Relaxed structures: amorphous Ta73Hf19La8 oxide

A learned potential made each cell by melting and quenching, and DFT then relaxed it at 0 K.

A cell of the glass, with its volume free (Hf5La3O67Ta21), relaxed in r2SCAN+rVV10:
96
Lattice="10.9538 0 0 0 10.9538 0 0 0 10.9538" pbc="T T T"
O 5.447 8.516 0.066
Ta 6.127 10.936 0.091
O 9.026 5.799 0.42
Ta 0.829 8.167 0.362
Ta 2.676 4.265 0.481
Ta 10.53 4.575 0.454
O 3.42 5.927 0.531
O 6.793 1.592 0.695
O 6.991 4.201 0.81
O 2.703 0.617 1.12
O 0.163 6.45 1.209
O 7.572 10.026 1.23
O 7.302 7.205 1.346
O 9.886 8.677 1.277
O 1.064 3.855 1.541
O 5.078 10.354 1.634
Ta 7.686 2.877 1.907
O 9.495 3.588 1.861
O 1.881 8.527 1.871
O 3.517 3.52 2.099
Ta 9.239 7.002 2.077
Ta 6.335 8.654 2.163
O 10.905 10.792 2.401
O 8.68 1.185 2.511
Ta 9.167 10.272 2.527
O 4.791 7.715 2.612
Ta 3.671 0.375 2.816
La 0.16 2.061 2.953
O 8.224 8.439 3.161
O 8.309 5.778 3.325
Hf 2.96 7.817 3.379
O 4.98 1.451 3.489
O 2.537 5.875 3.519
O 7.083 3.439 3.554
O 10.541 7.325 3.599
O 2.27 1.229 3.778
Ta 3.347 4.247 3.833
O 3.688 9.831 3.924
O 6.473 9.781 3.923
O 5.1 4.998 3.969
O 1.567 3.564 4.427
Ta 6.923 5.26 4.458
O 9.145 10.256 4.501
O 1.621 8.785 4.683
O 6.504 7.19 4.83
Ta 7.657 8.855 5.21
Ta 10.93 8.003 5.331
O 0.142 1.582 5.409
O 3.697 7.541 5.438
La 5.81 0.76 5.55
O 3.728 3.219 5.551
O 8.014 1.744 5.713
Ta 2.037 2.129 5.727
O 9.072 7.721 5.682
O 7.904 4.566 5.911
Hf 3.064 9.54 6.012
O 3.119 0.589 6.158
Hf 9.609 0.523 6.328
O 5.049 9.517 6.334
O 10.782 9.679 6.414
O 0.626 6.684 6.469
O 5.426 5.518 6.64
Ta 5.201 7.365 6.586
O 7.896 10.198 6.692
O 7.011 7.994 7.031
Ta 7.738 3.15 7.17
O 6.011 2.435 7.286
O 1.879 2.746 7.527
O 1.961 8.825 7.547
O 9.211 2.123 7.83
O 10.831 4.537 7.898
O 0.072 0.644 7.969
La 4.292 3.98 7.971
O 2.768 5.715 8.264
Ta 0.952 6.01 8.253
O 4.594 7.768 8.352
Ta 7.887 8.935 8.515
Ta 0.651 9.849 8.456
O 9.672 9.279 8.629
Hf 0.072 2.669 8.684
O 7.495 4.287 8.7
O 2.319 10.882 8.967
O 0.29 7.26 9.498
O 7.739 7.374 9.48
O 7.042 10.308 9.464
O 5.325 5.692 9.846
O 4.689 0.7 10.064
O 9.804 3.457 10.137
O 3.504 3.072 10.195
O 1.175 4.8 10.188
Hf 7.266 5.523 10.25
Ta 4.288 7.33 10.181
Ta 2.783 1.118 10.285
O 1.113 2.018 10.278
O 2.573 8.062 10.382
O 0.506 9.79 10.4

A cell of the glass, with its volume free (Hf6La2O70Ta22), relaxed in r2SCAN+rVV10:
100
Lattice="11.104 0 0 0 11.104 0 0 0 11.104" pbc="T T T"
Hf 8.136 3.651 0.001
O 8.628 0.131 0.189
Ta 3.471 10.687 0.206
O 1.327 4.362 0.528
O 6.409 5.062 0.5
O 8.138 7.181 0.533
O 4.915 1.092 0.584
O 10.737 6.604 0.623
O 10.175 9.135 1.167
O 4.756 9.634 1.16
Ta 1.528 6.097 1.323
O 1.51 8.125 1.342
O 7.339 2.461 1.502
O 2.13 10.709 1.457
O 8.895 4.344 1.757
O 3.389 5.857 1.777
Ta 9.479 7.405 1.797
Ta 5.172 5.246 1.915
O 5.719 7.198 1.993
Hf 8.874 10.691 1.986
Ta 5.847 1.543 2.43
O 4.619 3.306 2.366
Ta 6.031 8.985 2.421
O 6.762 10.951 2.355
O 8 8.859 2.458
O 10.86 11.097 2.495
Ta 0.948 9.523 2.575
O 0.706 5.719 2.969
Ta 8.458 3.15 3.179
O 8.973 1.221 3.315
O 4.294 0.93 3.379
O 8.884 6.574 3.448
O 10.725 8.2 3.378
O 6.09 5.168 3.536
O 1.609 2.01 3.557
O 10.401 3.189 3.647
O 2.468 8.925 3.623
O 6.685 2.336 3.893
Ta 3.334 2.537 3.883
O 2.784 4.339 3.971
Hf 10.855 1.205 4.192
O 5.435 9.13 4.153
Hf 0.847 4.343 4.411
O 0.768 10.385 4.573
O 8.202 4.216 4.705
Ta 9.826 7.282 4.934
Ta 6.731 5.279 5.376
O 10.902 5.753 5.517
Ta 2.245 9.189 5.482
O 9.244 8.934 5.633
O 6.006 7.045 5.679
O 3.314 2.363 5.803
O 0.433 2.686 5.842
O 4.933 4.564 5.841
O 9.967 0.506 5.889
O 0.518 8.085 5.948
O 3.79 10.244 5.93
O 8.385 6.389 5.997
O 3.365 7.735 6
Ta 5.177 8.666 6.061
O 1.877 4.869 6.345
Ta 10.566 10.005 6.563
O 6.62 9.732 6.769
Ta 3.634 4.01 7.006
O 1.398 10.276 6.994
O 7.037 4.632 7.183
Ta 0.775 6.333 7.258
Ta 0.181 3.122 7.63
O 9.639 4.064 7.618
La 3.055 0.667 7.693
Ta 8.497 5.617 7.875
O 10.15 6.802 7.876
O 4.561 2.704 8.106
O 4.833 8.636 8.073
O 1.696 7.64 8.224
O 10.844 1.485 8.3
O 2.075 3.001 8.287
O 3.534 5.429 8.34
O 10.127 9.832 8.343
O 7.341 7.123 8.465
O 0.674 4.959 8.643
Ta 6.548 10.006 8.67
O 8.016 0.035 8.782
O 5.243 0.202 9.02
Hf 3.56 7.484 9.16
Ta 9.673 0.612 9.747
O 8.199 5.258 9.792
Hf 2.285 4.476 9.925
O 3.071 0.986 10.022
Ta 4.931 2.158 9.996
O 6.667 2.689 10.052
O 2.936 9.266 10.118
La 0.366 8.639 10.183
O 6.749 8.862 10.182
O 9.517 2.436 10.341
O 4.997 6.788 10.305
Ta 6.862 6.849 10.285
O 0.07 10.889 10.435
O 2.235 6.46 10.472
O 3.999 3.657 10.61

A cell of the glass, with its volume free (Hf5La3O67Ta21), relaxed in r2SCAN+rVV10:
96
Lattice="10.9296 0 0 0 10.9296 0 0 0 10.9296" pbc="T T T"
O 0.778 8.487 0.219
O 8.404 2.25 0.338
O 3.297 2.261 0.478
La 5.807 6.315 0.474
Ta 1.268 10.185 0.681
O 3.875 7.796 0.893
O 9.353 10.833 1.246
Ta 4.322 0.838 1.277
O 0.219 4.709 1.303
O 6.134 1.454 1.432
Ta 7.325 3.405 1.67
O 5.445 4.241 1.718
Ta 7.242 10.515 1.714
O 2.976 10.361 1.801
O 0.735 1.046 1.96
O 8.053 5.124 2.022
O 7.612 8.739 2.141
O 5.396 10.098 2.112
O 10.029 7.062 2.29
Ta 9.927 1.248 2.614
O 9.208 3 2.551
Ta 4.094 8.572 2.589
O 0.786 9.471 2.626
Hf 9.954 5.084 2.87
O 3.827 1.701 3.027
O 5.629 7.512 3.058
O 8.099 0.491 3.21
O 6.719 2.933 3.437
Hf 4.768 3.384 3.428
O 2.712 7.41 3.439
Ta 10.91 8.08 3.548
O 3.369 4.759 3.993
Ta 7.38 7.974 3.987
La 2.065 0.298 4.107
O 0.025 3.674 4.104
O 0.539 6.231 4.128
O 9.266 8.867 4.151
O 3.76 9.566 4.237
O 10.409 0.638 4.346
O 8.471 6.399 4.462
Ta 2.455 6.108 4.794
O 6.962 9.611 4.875
Hf 8.69 10.676 5.185
O 0.87 8.698 5.314
O 4.883 2.77 5.406
O 2.11 2.5 5.496
O 6.744 4.429 5.496
O 6.519 7.28 5.626
O 8.003 1.508 5.865
Ta 0.16 3.982 5.92
O 3.421 0.29 6.173
O 9.439 4.78 6.214
O 3.692 6.586 6.23
Ta 6.681 2.686 6.332
O 1.456 5.267 6.297
Ta 7.708 5.874 6.268
La 4.529 9.054 6.43
Ta 3.496 2.074 6.627
O 9.621 9.803 6.668
Ta 0.498 9.264 7.106
O 0.276 2.697 7.273
O 5.507 1.564 7.387
O 2.379 8.92 7.609
O 0.802 0.145 7.654
O 3.678 3.933 7.706
O 6.099 5.848 7.682
O 8.614 6.891 7.653
O 7.444 3.635 7.801
Ta 4.329 5.791 7.98
O 5.83 9.968 8.09
O 2.796 1.752 8.501
O 0.204 8.003 8.468
Ta 0.776 1.67 8.796
O 4.019 7.4 8.88
O 7.642 1.319 8.964
Ta 5.917 0.494 9.179
O 9.845 1.966 9.16
Ta 9.01 7.639 9.347
O 9.737 4.391 9.355
O 9.215 9.503 9.397
Ta 8.253 3.253 9.505
Hf 2.148 8.116 9.519
O 5.203 2.39 9.629
Ta 3.568 3.216 9.748
O 1.389 3.37 9.812
O 1.733 6.095 9.834
O 4.283 4.984 9.897
Hf 9.098 0.351 10.188
O 7.397 7.413 10.175
O 2.469 9.993 10.192
O 0.311 0.447 10.349
Ta 0.305 5.066 10.411
O 4.649 0.046 10.511
O 10.053 6.572 10.479
O 7.126 4.265 10.642
O 7.164 10.573 10.727
